Relaxed structures: TaNb4Se2S2

Films of TaNb4Se2S2 with (001) faces were cut to different thicknesses. Each has the bulk's composition, and bare surfaces. Indices refer to the conventional cell of the ordered crystal (C2/m). The in-plane lattice was held at the bulk's, and all atoms relaxed.

The (001) surface of TaNb4Se2S2 (C2/m), 6.9 Å film, relaxed in r2SCAN:
9
Lattice="3.3786 0 0 -1.6893 6.8647 0 0 0 17.8625" pbc="T T F"
Se 0 5.122 6.47
Nb 0 0.254 6.877
S 1.689 2.062 7.442
Nb 1.689 4.329 8.476
Ta 0 6.54 8.931
Nb 0 1.886 9.386
S 0 4.153 10.421
Nb 1.689 5.961 10.985
Se 1.689 1.093 11.392

The (001) surface of TaNb4Se2S2 (C2/m), 6.9 Å film, relaxed in PBEsol:
9
Lattice="3.3347 0 0 -1.6674 6.8059 0 0 0 17.8625" pbc="T T F"
Se 0 5.052 6.501
Nb 0 0.243 6.875
S 1.667 2.041 7.442
Nb 1.667 4.269 8.491
Ta 0 6.484 8.931
Nb 0 1.893 9.372
S 0 4.12 10.42
Nb 1.667 5.919 10.987
Se 1.667 1.109 11.361

The (001) surface of TaNb4Se2S2 (C2/m), 13.9 Å film, relaxed in r2SCAN:
18
Lattice="3.3786 0 0 -1.6893 6.8647 0 0 0 24.7995" pbc="T T F"
Se 0 4.841 6.107
Nb 1.689 6.774 6.896
S 1.689 1.845 7.388
Nb 1.689 4.297 8.185
Ta 0 6.596 8.997
Nb 0 1.982 9.321
S 0 4.333 10.225
Nb 1.689 6.011 11.224
Se 1.689 1.278 11.314
Se 1.689 4.611 13.486
Nb 0 6.744 13.576
S 0 1.557 14.575
Nb 0 3.908 15.479
Ta 1.689 6.158 15.803
Nb 1.689 1.592 16.615
S 1.689 4.044 17.412
Nb 0 5.98 17.904
Se 0 1.049 18.693

The (001) surface of TaNb4Se2S2 (C2/m), 13.9 Å film, relaxed in PBEsol:
18
Lattice="3.3347 0 0 -1.6674 6.8059 0 0 0 24.7995" pbc="T T F"
Se 0 4.748 6.174
Nb 1.667 6.715 6.913
S 1.667 1.807 7.428
Nb 1.667 4.218 8.227
Ta 0 6.485 9.008
Nb 0 1.919 9.366
S 0 4.239 10.259
Nb 1.667 5.889 11.202
Se 1.667 1.234 11.321
Se 1.667 4.606 13.479
Nb 0 6.756 13.597
S 0 1.6 14.54
Nb 0 3.92 15.433
Ta 1.667 6.16 15.791
Nb 1.667 1.621 16.573
S 1.667 4.032 17.372
Nb 0 5.93 17.887
Se 0 1.091 18.625

The (001) surface of TaNb4Se2S2 (C2/m), 20.8 Å film, relaxed in r2SCAN:
27
Lattice="3.3786 0 0 -1.6893 6.8647 0 0 0 31.7364" pbc="T T F"
Se 0 4.839 6.056
Nb 1.689 6.765 6.856
S 1.689 1.846 7.372
Nb 1.689 4.328 8.136
Ta 0 6.604 8.967
Nb 0 1.976 9.309
S 0 4.338 10.195
Nb 1.689 5.994 11.169
Se 1.689 1.27 11.299
Se 1.689 4.7 13.433
Nb 0 6.799 13.613
S 0 1.657 14.453
Nb 0 3.976 15.358
Ta 1.689 6.215 15.868
Nb 1.689 1.588 16.378
S 1.689 3.907 17.283
Nb 0 5.631 18.123
Se 0 0.864 18.303
Se 0 4.294 20.437
Nb 1.689 6.435 20.568
S 1.689 1.227 21.541
Nb 1.689 3.588 22.428
Ta 0 5.825 22.769
Nb 0 1.236 23.6
S 0 3.719 24.365
Nb 1.689 5.664 24.881
Se 1.689 0.726 25.681

The (001) surface of TaNb4Se2S2 (C2/m), 20.8 Å film, relaxed in PBEsol:
27
Lattice="3.3347 0 0 -1.6674 6.8059 0 0 0 31.7364" pbc="T T F"
Se 0 4.744 6.166
Nb 1.667 6.704 6.91
S 1.667 1.802 7.434
Nb 1.667 4.222 8.222
Ta 0 6.488 9.004
Nb 0 1.917 9.373
S 0 4.242 10.254
Nb 1.667 5.888 11.198
Se 1.667 1.222 11.331
Se 1.667 4.64 13.452
Nb 0 6.745 13.631
S 0 1.635 14.453
Nb 0 3.933 15.354
Ta 1.667 6.161 15.868
Nb 1.667 1.584 16.383
S 1.667 3.882 17.284
Nb 0 5.578 18.105
Se 0 0.877 18.285
Se 0 4.295 20.406
Nb 1.667 6.435 20.538
S 1.667 1.275 21.483
Nb 1.667 3.6 22.363
Ta 0 5.835 22.732
Nb 0 1.295 23.514
S 0 3.715 24.302
Nb 1.667 5.618 24.826
Se 1.667 0.773 25.571
